Relaxed structures from a DFT study of a C vacancy near the interface of SiO2 on 4H-SiC(11-20)

They can include metastable forms and reference structures, such as a clean host or a free molecule. Learned potentials proposed many of the starting structures, and made any amorphous part.

A periodic cell (C159H8O114Si212, charge -1, net moment 1 μB), relaxed in HSE06:
493
Lattice="10.6618 10.0772 0 -10.6618 10.0772 0 0.455 0.5969 26.1351" pbc="T T T"
C 8.12 12.201 0.533
C -4.218 9.527 0.643
C 6.442 9.522 0.583
Si -7.847 10.234 0.637
Si 2.826 10.231 0.623
C -7.824 12.156 0.6
C -2.54 12.193 0.55
C 2.841 12.161 0.586
Si 4.582 5.193 0.748
C -6.092 7.089 0.668
C 4.562 7.08 0.672
Si -4.297 7.629 0.686
Si 6.355 7.622 0.67
Si 8.137 10.292 0.712
Si 4.588 15.279 0.734
C -0.601 17.302 0.748
Si 1.036 2.64 0.785
C 0.949 4.535 0.799
C -4.31 4.607 0.834
Si -0.723 5.358 0.812
C -0.591 7.225 0.764
C -9.567 9.516 0.758
C 1.111 9.515 0.776
Si -2.506 10.29 0.753
Si 1.041 12.714 0.786
Si -4.318 12.802 0.792
Si 6.345 12.813 0.777
C 0.945 14.611 0.796
C -4.317 14.67 0.842
Si -0.73 15.431 0.809
Si 1.198 7.673 0.92
Si 1.186 17.75 0.904
Si -1.633 2.733 2.15
Si 5.476 10.223 2.118
Si 0.134 0.172 2.228
C -3.368 7.115 2.239
C 7.278 7.104 2.227
C -6.976 9.618 2.206
C 3.713 9.623 2.157
C 9.026 9.662 2.225
Si -5.198 10.227 2.18
C 5.472 12.117 2.249
Si -6.955 12.747 2.202
Si -1.624 12.804 2.158
Si 3.711 12.764 2.183
C 3.699 14.647 2.243
Si -1.612 17.852 2.24
C 0.127 2.056 2.269
C -1.621 4.626 2.287
C 3.693 4.55 2.261
Si -3.398 5.231 2.327
Si 1.926 5.165 2.311
Si -6.931 7.716 2.261
Si 3.739 7.725 2.275
Si -1.584 7.777 2.261
C -1.589 9.662 2.266
Si 0.21 10.25 2.281
C -5.191 12.113 2.273
C 0.139 12.132 2.276
C -1.626 14.696 2.286
Si 1.922 15.242 2.304
Si -3.405 15.302 2.329
C 2.005 7.034 2.396
C 1.993 17.113 2.385
C -4.287 9.617 3.736
C 6.369 9.613 3.672
Si 8.117 10.272 3.749
C -7.865 12.132 3.748
C -2.519 12.164 3.732
C 2.805 12.196 3.722
C 8.133 12.166 3.717
Si 1.016 2.678 3.803
C -4.307 4.577 3.818
C 1.027 4.556 3.833
Si -0.733 5.22 3.823
Si 4.579 5.213 3.805
C -6.038 7.105 3.783
C -0.712 7.126 3.803
C 4.61 7.107 3.806
Si -4.269 7.734 3.777
Si 6.371 7.737 3.767
C -9.634 9.61 3.769
C 1.176 9.622 3.839
Si -7.859 10.243 3.756
Si -2.51 10.272 3.778
Si 3.049 10.322 3.802
Si -4.303 12.76 3.796
Si 1.028 12.764 3.802
Si 6.348 12.76 3.783
C -4.31 14.648 3.827
C 1.019 14.648 3.829
Si -0.746 15.294 3.819
Si 4.584 15.281 3.792
C -0.745 17.195 3.788
Si 1.037 17.798 3.832
Si 1.088 7.732 3.861
Si 5.243 10.248 5.092
Si 0.117 0.166 5.308
C 0.122 2.055 5.327
Si -1.652 2.69 5.289
C -1.641 4.578 5.336
C 3.691 4.56 5.33
Si -3.417 5.206 5.342
C -3.397 7.104 5.318
C 7.247 7.103 5.312
Si -6.959 7.723 5.313
Si -1.622 7.734 5.328
C -6.97 9.611 5.296
C -1.621 9.624 5.309
C 8.995 9.623 5.29
Si -5.192 10.241 5.289
Si 0.179 10.241 5.331
C -5.196 12.13 5.321
C 0.14 12.134 5.33
C 5.451 12.151 5.299
Si -6.975 12.755 5.298
Si -1.633 12.767 5.3
Si 3.68 12.772 5.295
C -1.642 14.655 5.338
C 3.686 14.665 5.325
Si -3.42 15.284 5.344
Si 1.914 15.284 5.348
Si -1.649 17.811 5.316
Si 1.922 5.198 5.356
C 1.926 7.079 5.381
Si 3.696 7.792 5.41
C 1.923 17.179 5.354
C 6.224 9.616 6.748
C -6.074 7.101 6.846
Si -4.299 7.724 6.846
Si 6.325 7.73 6.831
C -9.653 9.612 6.846
C -4.305 9.612 6.833
Si 2.803 10.146 6.828
Si -7.872 10.24 6.834
Si -2.523 10.245 6.845
Si 8.047 10.246 6.794
C -7.873 12.13 6.835
C -2.532 12.137 6.84
C 2.793 12.116 6.83
C 8.107 12.138 6.825
Si 6.329 12.752 6.838
Si 1.011 2.679 6.864
C -4.314 4.572 6.867
C 1.019 4.563 6.882
Si -0.753 5.202 6.868
Si 4.577 5.186 6.869
C -0.752 7.095 6.868
C 4.588 7.052 6.89
Si 1.024 7.719 6.884
C 0.989 9.599 6.889
Si 1.028 12.749 6.869
Si -4.31 12.756 6.856
C -4.307 14.639 6.869
C 1.021 14.647 6.875
Si -0.752 15.284 6.864
Si 4.577 15.283 6.858
C -0.753 17.181 6.851
Si 1.022 17.802 6.869
C 8.967 9.617 8.347
Si 5.421 10.234 8.346
C 0.111 2.057 8.401
Si -1.666 2.678 8.374
C -1.65 4.567 8.392
C 3.681 4.555 8.401
Si -3.423 5.201 8.394
Si 1.911 5.197 8.41
C -3.416 7.097 8.385
C 1.914 7.091 8.415
C 7.238 7.106 8.37
Si -6.971 7.72 8.374
Si -1.643 7.724 8.393
Si 3.692 7.712 8.394
C -6.984 9.608 8.374
C -1.661 9.612 8.394
C 3.667 9.595 8.425
Si -5.206 10.239 8.373
Si 0.118 10.243 8.405
Si 10.759 10.243 8.372
C -5.209 12.132 8.392
C 0.119 12.137 8.409
C 5.445 12.131 8.383
Si 3.666 12.745 8.363
Si -6.989 12.751 8.376
Si -1.652 12.763 8.384
C 3.684 14.644 8.389
C -1.648 14.653 8.392
Si -3.424 15.286 8.391
Si 1.912 15.277 8.402
C 1.915 17.176 8.398
Si -1.656 17.805 8.375
Si 1 2.681 9.944
C -4.311 4.568 9.931
C 1.019 4.567 9.946
Si -0.755 5.2 9.919
Si 4.576 5.195 9.928
C -6.078 7.091 9.899
C -0.747 7.095 9.925
C 4.584 7.084 9.918
Si -4.304 7.721 9.912
Si 1.024 7.723 9.937
Si 6.353 7.723 9.905
C -9.671 9.616 9.916
C -4.328 9.611 9.918
C 0.998 9.614 9.946
C 6.327 9.612 9.897
Si -7.888 10.235 9.907
Si -2.552 10.242 9.918
Si 2.775 10.235 9.927
Si 8.098 10.241 9.897
C -7.888 12.124 9.902
C -2.552 12.137 9.923
C 2.776 12.128 9.903
C 8.105 12.135 9.916
Si -4.326 12.76 9.933
Si 1.006 12.761 9.947
Si 6.328 12.754 9.923
C -4.309 14.648 9.932
C 1.02 14.65 9.941
Si -0.754 15.284 9.916
Si 4.576 15.273 9.92
C -0.751 17.18 9.91
Si 1.02 17.802 9.922
C -3.39 7.098 11.44
C 7.271 7.101 11.435
Si -6.968 7.707 11.421
Si 3.695 7.708 11.434
C -6.999 9.597 11.447
C 8.991 9.618 11.436
Si -5.234 10.246 11.446
Si 5.426 10.245 11.438
Si -7.007 12.75 11.429
Si 3.656 12.751 11.426
C -1.637 14.653 11.45
Si -1.623 17.809 11.445
C 0.097 2.074 11.506
Si -1.674 2.684 11.451
C -1.639 4.572 11.452
C 3.686 4.553 11.463
Si -3.415 5.201 11.457
Si 1.92 5.203 11.476
C 1.921 7.096 11.466
Si -1.62 7.73 11.456
C -1.668 9.617 11.455
C 3.663 9.597 11.469
Si 0.108 10.253 11.476
Si 10.766 10.253 11.459
C -5.229 12.138 11.475
C 5.432 12.138 11.471
C 0.099 12.153 11.511
Si -1.669 12.764 11.457
C 3.686 14.634 11.457
Si -3.414 15.281 11.457
Si 1.921 15.283 11.47
C 1.919 17.177 11.453
C -6.021 7.031 12.893
C 4.642 7.03 12.903
Si -4.288 7.736 12.945
Si 6.374 7.736 12.943
C -7.941 12.106 12.908
C 2.722 12.108 12.909
C 1.07 4.616 13.048
Si -0.722 5.226 12.961
Si 4.588 5.153 13.001
C -0.717 7.108 13
Si 1.065 7.74 13.011
C -4.371 9.626 12.98
C 0.987 9.616 13.012
C 6.292 9.626 12.973
Si -7.91 10.227 12.978
Si -2.591 10.223 12.981
Si 2.754 10.228 12.992
Si 8.07 10.222 12.967
C -2.59 12.121 12.991
C 8.071 12.119 12.985
Si -4.344 12.76 13.028
Si 6.317 12.758 13.023
C -4.293 14.643 13.013
C 6.368 14.643 13.012
C 1.071 14.696 13.044
Si 4.588 15.231 12.996
Si -0.721 15.305 12.958
C -0.716 17.188 12.99
Si 1.064 17.818 12.999
C 0.985 19.693 12.996
Si 1.003 2.718 13.054
Si 1.005 12.797 13.056
Si -1.698 2.727 14.43
Si -6.811 7.681 14.387
Si 3.852 7.682 14.396
C 8.975 9.555 14.448
Si -7.105 12.669 14.426
Si 3.559 12.671 14.425
Si -1.695 12.807 14.434
C -1.638 4.607 14.469
Si -3.388 5.299 14.486
C -3.411 7.16 14.494
C 2.068 7.205 14.533
C 7.253 7.16 14.492
Si -1.651 7.699 14.517
C -6.96 9.523 14.475
C 3.703 9.524 14.488
C -1.687 9.555 14.463
Si 0.023 10.215 14.506
Si 10.683 10.214 14.494
C -1.635 14.687 14.467
Si -3.387 15.377 14.486
C 2.068 17.284 14.522
Si -1.65 17.777 14.509
C 0.046 2.035 14.583
C 3.714 4.494 14.585
Si 1.982 5.324 14.592
Si -5.231 10.22 14.564
Si 5.434 10.22 14.562
C -5.318 12.117 14.556
C 0.049 12.115 14.587
C 5.346 12.118 14.552
C 3.715 14.574 14.58
Si 1.983 15.403 14.585
H 8.48 9.932 15.35
H -2.18 9.93 15.367
H -7.794 12.158 15.627
H 2.872 12.162 15.628
O -5.912 7.271 15.726
O 4.753 7.271 15.733
O -4.242 5.011 15.849
O 0.949 5.06 15.818
O -0.975 6.92 15.842
O -7.618 9.481 15.782
O -4.475 9.47 15.82
O 3.051 9.477 15.799
O 6.194 9.47 15.815
O 5.471 12.769 15.847
O -4.24 15.085 15.848
O 0.952 15.141 15.814
O -0.97 17.002 15.835
O 0.547 19.538 15.845
Si -0.657 5.313 15.899
O 0.551 9.465 15.857
O -5.194 12.766 15.852
Si -0.654 15.395 15.896
Si 1.773 18.487 15.945
O 0.324 2.434 15.97
Si -4.377 7.826 15.962
Si 6.289 7.827 15.96
Si 1.776 8.41 15.956
O -2.211 12.422 15.961
O 8.446 12.416 15.956
O 0.328 12.517 15.972
Si -5.68 14.352 15.978
Si 4.981 14.354 15.975
Si -0.984 2.811 16.926
Si -0.978 12.896 16.928
O -1.069 4.428 17.204
O -1.064 14.513 17.203
O 1.662 17.702 17.341
O 4.362 4.59 17.422
O -3.731 7.508 17.423
O 6.933 7.507 17.42
O 1.656 7.625 17.352
O 4.357 14.67 17.417
O -0.977 2.085 18.333
O -0.966 12.169 18.334
Si -3.503 8.13 18.914
Si 7.157 8.127 18.911
Si 1.724 17.887 18.94
Si 1.718 7.81 18.95
O -2.062 8.88 18.986
O 8.598 8.878 18.979
Si -6.115 14.363 18.988
Si 4.551 14.364 18.981
O -7.366 8.064 19.222
O 3.289 8.063 19.233
O -4.811 9.057 19.153
O 5.847 9.05 19.155
O -6.666 12.904 19.311
O 3.995 12.906 19.302
O 0.616 19.004 19.335
O 0.614 8.928 19.351
O -4.556 14.414 19.378
O 6.114 14.41 19.358
O -6.933 10.452 19.63
O 3.73 10.452 19.63
O 1.388 6.491 19.837
O 1.4 16.569 19.83
Si -1.34 2.131 19.902
O 3.728 5.34 19.867
Si -6.258 9.036 19.863
Si 4.401 9.034 19.869
Si -1.335 12.216 19.901
O 3.742 15.42 19.867
Si -0.836 9.226 20.008
Si -0.833 19.297 19.996
O -3.466 7.087 20.139
O 7.197 7.08 20.131
O -2.883 12.566 20.133
O 7.775 12.56 20.143
O 1.727 1.992 20.284
Si -7.345 11.831 20.273
Si 3.313 11.834 20.265
O 1.723 12.073 20.275
O -0.983 10.76 20.449
O 9.68 10.752 20.446
Si 6.879 13.794 20.645
O -0.479 3.21 20.731
O -0.477 13.296 20.732
Si -3.781 13.789 20.654
Si 2.462 5.72 20.785
Si 2.471 15.8 20.781
Si 0.999 2.992 21.321
O -2.921 4.887 21.327
Si 1.002 13.074 21.318
O -2.922 14.962 21.334
O 1.751 4.416 21.394
O -0.923 8.444 21.409
O -6.073 8.663 21.421
O 4.586 8.661 21.427
O 1.759 14.495 21.388
O -0.914 18.503 21.39
Si -3.478 6.373 21.589
Si -3.483 16.448 21.584
O 5.816 13.341 21.747
O -6.91 11.861 21.823
O 3.741 11.872 21.816
O -4.825 13.314 21.765
O 3.024 6.618 22.011
O 3.031 16.698 22.01
O -4.992 6.388 22.167
O 5.662 6.381 22.157
Si -6.249 7.383 22.392
Si 4.408 7.377 22.393
O -2.535 7.026 22.724
Si -5.634 12.293 22.695
Si 5.023 12.306 22.678
O -2.546 17.111 22.716
O 1.024 2.329 22.804
Si -1.656 8.374 22.84
O 1.025 12.411 22.8
Si -1.653 18.45 22.819
O -4.732 11.018 23.037
O 5.941 11.035 22.985
O 8.025 9.608 23.122
O -2.654 9.591 23.165
O -6.26 7.898 23.917
O 4.399 7.878 23.921
Si 7.228 10.761 23.924
O 8.109 12.123 23.948
O -0.514 8.294 23.99
Si -3.438 10.753 23.97
O -2.548 12.108 23.967
O 4.553 13.001 24.042
O -0.516 18.363 23.972
O -0.599 3.79 24.076
O -6.112 12.999 24.051
O -0.603 13.862 24.079
Si 0.877 3.15 24.187
Si 0.877 13.229 24.186
O 2.244 4.03 24.365
O 2.244 14.113 24.358
O -3.043 4.576 24.461
O -3.051 14.633 24.47
Si -1.993 3.319 24.776
Si -1.991 13.386 24.788
Si 3.656 3.672 25.149
Si 3.657 13.754 25.14
Si 3.968 8.349 25.396
Si -6.687 8.355 25.396
Si -0.342 8.981 25.439
O -4.147 10.486 25.427
O 6.509 10.464 25.367
Si -0.342 19.058 25.416
Si -2.872 5.8 25.537
O -3.192 7.42 25.49
O 7.457 7.402 25.479
O -6.773 9.991 25.498
O 3.875 9.986 25.468
O 9.178 10.126 25.523
O 4.338 15.179 25.549
Si -2.883 15.863 25.541
O 0.988 20.028 25.548
O 0.782 2.458 25.649
O 4.334 5.094 25.561
O 0.97 9.968 25.58
O -1.503 10.107 25.558
O 0.783 12.539 25.649
O -1.265 5.654 25.71
O 2.481 7.745 25.727
H 6.039 12.981 25.737
O -1.275 15.719 25.712
O 2.49 17.823 25.724
H -4.63 12.964 25.757
H 1.929 5.534 26.066
H 1.924 15.608 26.061

A periodic cell (C159H8O114Si212, charge -2), relaxed in HSE06:
493
Lattice="10.6618 10.0772 0 -10.6618 10.0772 0 0.455 0.5969 26.1351" pbc="T T T"
C -2.556 12.187 0.544
C 8.098 12.192 0.546
C 4.551 7.071 0.647
C -4.236 9.517 0.638
C 6.418 9.515 0.6
Si -7.869 10.227 0.644
Si 2.809 10.223 0.585
C -7.844 12.145 0.6
C 2.826 12.16 0.574
Si 4.57 5.185 0.737
C -6.103 7.085 0.669
Si -4.307 7.618 0.69
Si 6.346 7.617 0.671
C 1.088 9.513 0.747
Si -2.529 10.281 0.745
Si 8.108 10.282 0.733
Si 4.576 15.274 0.738
Si 1.015 2.633 0.795
C 0.934 4.526 0.801
C -4.325 4.596 0.843
Si -0.739 5.346 0.819
C -0.604 7.215 0.757
C -9.592 9.515 0.769
Si 1.03 12.715 0.783
Si -4.332 12.795 0.789
Si 6.322 12.798 0.797
C 0.936 14.612 0.794
C -4.328 14.663 0.838
Si -0.74 15.429 0.81
C -0.612 17.299 0.752
Si 1.186 7.67 0.904
Si 1.172 17.749 0.909
C 3.679 9.613 2.103
Si 0.102 0.17 2.245
Si -1.662 2.72 2.171
C 3.682 4.529 2.245
C -3.376 7.102 2.241
C 7.279 7.09 2.218
Si 3.734 7.716 2.249
C -6.988 9.615 2.209
C -1.615 9.654 2.248
Si -5.209 10.22 2.18
Si 5.443 10.203 2.156
Si -6.968 12.734 2.197
Si -1.634 12.801 2.153
Si 3.691 12.76 2.183
C 3.688 14.647 2.242
Si -1.627 17.851 2.246
C 0.107 2.055 2.281
C -1.634 4.616 2.296
Si -3.415 5.212 2.342
Si 1.919 5.161 2.306
Si -6.94 7.712 2.264
Si -1.593 7.768 2.259
C 8.989 9.659 2.251
Si 0.176 10.248 2.251
C -5.2 12.104 2.271
C 0.12 12.132 2.265
C 5.445 12.102 2.258
C -1.633 14.691 2.283
Si 1.913 15.243 2.305
Si -3.41 15.295 2.325
C 1.999 7.029 2.376
C 1.984 17.115 2.387
C 4.639 7.033 3.731
C -4.29 9.612 3.735
C 6.278 9.585 3.713
Si 2.959 10.31 3.728
C -7.874 12.129 3.749
C -2.52 12.156 3.729
C 2.772 12.207 3.707
C 8.1 12.152 3.736
Si 1.007 2.683 3.811
C -4.324 4.553 3.831
C 1.029 4.567 3.837
Si -0.738 5.217 3.826
Si 4.588 5.177 3.778
C -6.042 7.103 3.783
C -0.707 7.122 3.798
Si -4.271 7.727 3.779
Si 1.096 7.744 3.844
Si 6.366 7.737 3.756
C -9.648 9.611 3.775
C 1.116 9.628 3.785
Si -7.872 10.241 3.76
Si -2.509 10.267 3.773
Si 8.03 10.252 3.785
Si -4.302 12.748 3.794
Si 6.294 12.706 3.823
Si 1.013 12.774 3.79
C -4.304 14.626 3.823
C 1.006 14.657 3.827
Si -0.756 15.298 3.819
Si 4.577 15.276 3.795
C -0.755 17.196 3.791
Si 1.025 17.8 3.835
Si 0.097 0.168 5.312
C 0.112 2.058 5.332
Si -1.672 2.682 5.296
C -1.643 4.577 5.34
C 3.703 4.557 5.323
Si -3.424 5.194 5.344
Si 1.95 5.23 5.346
C -3.39 7.099 5.316
C 7.24 7.097 5.314
Si -6.962 7.722 5.313
Si -1.611 7.735 5.322
Si 3.865 7.77 5.309
C -6.973 9.611 5.297
C -1.609 9.626 5.305
C 8.975 9.621 5.303
Si 4.853 10.021 5.286
Si -5.192 10.238 5.289
Si 0.198 10.253 5.313
C -5.196 12.125 5.321
C 0.141 12.146 5.33
C 5.378 12.089 5.322
Si -6.976 12.754 5.297
Si -1.632 12.769 5.297
Si 3.663 12.775 5.295
C -1.645 14.657 5.338
C 3.671 14.676 5.323
Si -3.423 15.284 5.342
Si 1.906 15.293 5.345
Si -1.663 17.815 5.32
C 2.005 7.14 5.354
C 1.918 17.187 5.354
C -6.069 7.105 6.844
Si -4.291 7.723 6.841
C -9.655 9.618 6.848
C -4.295 9.612 6.831
C 1.097 9.635 6.844
C 6.262 9.59 6.835
Si -7.874 10.242 6.834
Si -2.51 10.245 6.836
Si 8.028 10.233 6.816
C -7.872 12.133 6.834
C -2.528 12.136 6.839
C 8.092 12.133 6.832
Si 6.292 12.717 6.826
Si 1.013 2.69 6.858
C -4.32 4.56 6.868
C 1.035 4.581 6.869
Si -0.74 5.214 6.859
Si 4.589 5.184 6.868
C 4.61 7.037 6.888
C -0.711 7.113 6.852
Si 6.345 7.734 6.855
Si 1.084 7.752 6.859
Si 2.943 10.305 6.853
C 2.773 12.207 6.869
Si -4.304 12.754 6.854
Si 1.018 12.782 6.875
C -4.299 14.632 6.873
C 1.011 14.672 6.877
Si -0.757 15.296 6.863
Si 4.577 15.283 6.853
C -0.756 17.189 6.855
Si 1.018 17.809 6.869
C 0.114 2.068 8.399
Si -1.67 2.682 8.367
C -1.64 4.575 8.386
C 3.688 4.553 8.4
Si -3.419 5.198 8.384
Si 1.923 5.208 8.401
C -3.397 7.099 8.376
C 1.933 7.101 8.406
C 7.257 7.092 8.39
Si -6.964 7.725 8.371
Si -1.617 7.728 8.377
Si 3.709 7.726 8.38
C -6.977 9.612 8.372
C -1.622 9.617 8.375
C 8.986 9.623 8.367
Si -5.197 10.241 8.368
Si 5.448 10.225 8.38
Si 0.17 10.253 8.374
Si 10.765 10.251 8.377
C -5.203 12.132 8.392
C 0.125 12.146 8.412
C 5.441 12.131 8.404
Si -6.984 12.753 8.373
Si -1.645 12.765 8.383
Si 3.673 12.777 8.384
C -1.64 14.652 8.395
C 3.691 14.668 8.401
Si -3.414 15.284 8.396
Si 1.915 15.29 8.401
C 1.92 17.187 8.399
Si -1.648 17.812 8.384
C 3.685 9.608 8.461
Si 1.006 2.688 9.939
C -4.302 4.575 9.933
C 1.029 4.575 9.941
Si -0.745 5.206 9.912
Si 4.586 5.201 9.923
C -6.063 7.103 9.898
C -0.731 7.101 9.918
C 4.596 7.092 9.914
Si -4.286 7.725 9.903
Si 1.041 7.731 9.925
Si 6.368 7.727 9.912
C -9.658 9.624 9.922
C -4.307 9.615 9.909
C 1.015 9.623 9.94
C 6.346 9.615 9.938
Si -7.878 10.24 9.906
Si -2.527 10.245 9.903
Si 2.794 10.241 9.943
Si 8.112 10.244 9.909
C -7.881 12.128 9.902
C -2.543 12.14 9.922
C 2.783 12.138 9.918
C 8.112 12.142 9.921
Si -4.318 12.761 9.93
Si 1.015 12.768 9.948
Si 6.334 12.758 9.926
C -4.302 14.646 9.936
C 1.029 14.657 9.944
Si -0.745 15.288 9.915
Si 4.588 15.286 9.922
C -0.738 17.184 9.918
Si 1.03 17.81 9.924
Si -1.665 2.69 11.45
C -1.627 4.578 11.45
C -3.376 7.104 11.436
C 7.284 7.102 11.445
Si -6.954 7.714 11.418
Si -1.606 7.734 11.447
Si 3.708 7.715 11.431
C -6.984 9.603 11.446
C -1.654 9.621 11.448
C 9.007 9.623 11.449
Si -5.218 10.25 11.439
Si -6.998 12.755 11.424
Si 3.666 12.758 11.434
Si -1.611 17.814 11.45
C 0.106 2.081 11.507
C 3.695 4.559 11.461
Si -3.404 5.205 11.454
Si 1.93 5.21 11.469
C 1.933 7.103 11.461
C 3.676 9.604 11.49
Si 5.44 10.249 11.458
Si 0.121 10.259 11.467
Si 10.778 10.259 11.462
C -5.221 12.141 11.474
C 5.441 12.144 11.483
C 0.108 12.159 11.513
Si -1.66 12.768 11.454
C 3.697 14.643 11.461
C -1.628 14.656 11.451
Si -3.405 15.284 11.458
Si 1.931 15.289 11.469
C 1.933 17.184 11.454
C -6.008 7.037 12.892
C 4.653 7.035 12.904
Si -4.275 7.74 12.939
Si 6.385 7.741 12.948
C -7.931 12.111 12.906
C 2.731 12.114 12.919
C -4.283 4.572 13.014
C 1.081 4.622 13.044
Si -0.711 5.232 12.956
Si 4.598 5.159 12.997
C -0.705 7.114 12.995
Si 1.077 7.746 13.003
C -4.357 9.63 12.975
C 0.997 9.622 13.008
C 6.305 9.631 12.994
Si -7.897 10.232 12.975
Si -2.578 10.227 12.972
Si 2.765 10.233 13.003
Si 8.083 10.227 12.976
C -2.581 12.124 12.988
C 8.082 12.125 12.989
Si -4.335 12.763 13.024
Si 6.327 12.764 13.029
C -4.284 14.646 13.015
C 1.081 14.701 13.045
Si 4.599 15.238 12.995
Si -0.711 15.31 12.958
C -0.704 17.192 12.995
Si 1.076 17.823 12.999
C 1 19.699 12.999
Si 1.013 2.724 13.05
Si 1.015 12.802 13.057
Si -1.686 2.733 14.429
Si -6.8 7.686 14.383
Si 3.862 7.687 14.395
Si -7.095 12.673 14.422
Si 3.57 12.677 14.431
Si -1.688 12.811 14.43
C -1.626 4.614 14.467
Si -3.377 5.305 14.484
C -3.399 7.165 14.491
C 2.078 7.211 14.529
C 7.264 7.163 14.497
Si -1.64 7.704 14.511
C -6.947 9.527 14.473
C 3.712 9.529 14.502
C -1.677 9.559 14.457
C 8.99 9.559 14.458
Si 0.032 10.22 14.499
Si 10.697 10.22 14.496
C -1.626 14.691 14.468
Si -3.378 15.381 14.486
C 2.079 17.289 14.523
Si -1.638 17.781 14.513
C 0.058 2.041 14.583
C 3.723 4.497 14.582
Si 1.992 5.33 14.585
Si -5.218 10.224 14.558
Si 5.445 10.225 14.576
C -5.308 12.12 14.552
C 0.056 12.119 14.587
C 5.357 12.124 14.562
C 3.726 14.581 14.582
Si 1.993 15.408 14.585
H -2.173 9.934 15.359
H 8.497 9.934 15.361
H -7.782 12.162 15.625
H 2.885 12.174 15.639
O -5.902 7.277 15.724
O 4.763 7.271 15.733
O -4.231 5.02 15.85
O 0.961 5.066 15.815
O -0.964 6.927 15.838
O -7.603 9.486 15.781
O -4.463 9.475 15.816
O 3.063 9.472 15.814
O 6.202 9.472 15.832
O -5.183 12.768 15.848
O -4.231 15.087 15.85
O 0.963 15.143 15.815
O -0.959 17.004 15.839
O 0.563 19.549 15.849
Si -0.645 5.321 15.895
O 0.562 9.471 15.851
O 5.48 12.779 15.857
Si -0.643 15.397 15.895
Si 1.787 18.494 15.943
O 0.336 2.44 15.971
Si -4.367 7.831 15.956
Si 6.297 7.827 15.962
Si 1.782 8.412 15.953
O -2.208 12.427 15.957
O 8.458 12.425 15.956
O 0.332 12.516 15.975
Si -5.671 14.354 15.973
Si 4.991 14.364 15.975
Si -0.971 2.82 16.924
Si -0.977 12.897 16.926
O -1.055 4.437 17.202
O -1.055 14.514 17.203
O 1.65 7.624 17.348
O 1.667 17.709 17.34
O 4.368 4.585 17.418
O -3.73 7.512 17.421
O 6.94 7.5 17.422
O 4.36 14.682 17.416
O -0.966 2.093 18.332
O -0.979 12.168 18.332
Si 1.71 7.806 18.945
Si -3.511 8.128 18.913
Si 7.157 8.122 18.912
Si 1.72 17.884 18.939
O -2.071 8.88 18.989
O 8.594 8.881 18.984
Si -6.117 14.356 18.983
Si 4.547 14.364 18.977
O -7.371 8.057 19.229
O 3.28 8.065 19.229
O 5.844 9.041 19.152
O -4.818 9.056 19.153
O 0.605 8.921 19.349
O -6.678 12.901 19.308
O 3.983 12.907 19.292
O 0.611 18.997 19.341
O -4.56 14.401 19.38
O 6.109 14.403 19.354
O -6.944 10.447 19.621
O 3.734 10.454 19.625
O 1.383 6.482 19.826
O 1.394 16.56 19.821
Si -1.338 2.133 19.898
O 3.725 5.339 19.854
Si -6.265 9.034 19.865
Si 4.397 9.032 19.863
Si -1.341 12.212 19.901
O 3.741 15.419 19.869
Si -0.842 9.222 20.009
Si -0.837 19.297 20.003
O -3.48 7.08 20.132
O 7.203 7.07 20.127
O -2.889 12.555 20.142
O 7.776 12.559 20.132
O 1.716 1.985 20.284
Si -7.355 11.826 20.269
Si 3.308 11.834 20.259
O 1.717 12.069 20.269
O -0.982 10.758 20.447
O 9.681 10.755 20.442
Si 6.874 13.786 20.641
O -0.483 3.213 20.732
O -0.481 13.295 20.725
Si -3.79 13.78 20.661
Si 2.457 5.713 20.774
Si 2.466 15.797 20.777
Si 0.994 2.988 21.325
O -2.934 4.883 21.324
Si 0.998 13.07 21.314
O -2.928 14.953 21.335
O 1.753 4.407 21.385
O -0.934 8.438 21.407
O -6.081 8.665 21.423
O 4.58 8.657 21.42
O 1.755 14.491 21.38
O -0.925 18.511 21.399
Si -3.495 6.368 21.585
Si -3.486 16.441 21.581
O 5.812 13.325 21.739
O -6.918 11.85 21.817
O 3.733 11.873 21.81
O -4.84 13.309 21.767
O 3.016 6.615 21.997
O 3.017 16.702 22.005
O 5.654 6.372 22.138
O -5.01 6.385 22.16
Si -6.263 7.384 22.395
Si 4.402 7.369 22.383
O -2.554 7.024 22.715
Si -5.647 12.284 22.697
Si 5.013 12.303 22.68
O -2.554 17.108 22.712
O 1.013 2.326 22.806
Si -1.673 8.368 22.836
O 1.018 12.41 22.796
Si -1.669 18.452 22.828
O -4.743 11.011 23.032
O 5.921 11.028 22.993
O 8.004 9.604 23.128
O -2.669 9.589 23.152
O -6.276 7.899 23.917
O 4.392 7.859 23.907
Si 7.205 10.754 23.941
O -0.536 8.277 23.985
Si -3.451 10.744 23.97
O -2.565 12.103 23.965
O 8.086 12.115 23.957
O -6.135 12.986 24.049
O 4.54 13.015 24.031
O -0.532 18.367 23.979
O -0.621 3.773 24.078
O -0.619 13.853 24.065
Si 0.857 3.142 24.195
Si 0.865 13.23 24.182
O 2.23 14.116 24.349
O 2.225 4.022 24.365
O -3.059 4.567 24.466
O -3.06 14.631 24.465
Si -2.015 3.308 24.793
Si -2.004 13.382 24.787
Si 3.643 13.758 25.138
Si 3.636 3.66 25.152
Si 3.954 8.344 25.378
Si -6.7 8.352 25.402
Si -0.366 8.969 25.434
O 3.841 9.98 25.415
O -4.169 10.468 25.42
O 6.485 10.454 25.377
Si -0.361 19.058 25.428
Si -2.887 5.786 25.549
O -3.204 7.407 25.493
O 7.452 7.397 25.474
O -6.795 9.988 25.502
O -1.531 10.094 25.547
O 9.157 10.122 25.538
O 4.326 15.183 25.545
Si -2.891 15.859 25.542
O 4.322 5.081 25.551
O 0.942 9.959 25.553
O 0.767 12.542 25.642
O 0.968 20.028 25.555
O 0.763 2.452 25.655
O -1.279 5.638 25.716
O 2.467 7.737 25.709
H 6.022 12.978 25.746
O -1.281 15.711 25.71
O 2.477 17.824 25.727
H -4.646 12.956 25.756
H 1.911 5.524 26.065
H 1.916 15.611 26.061
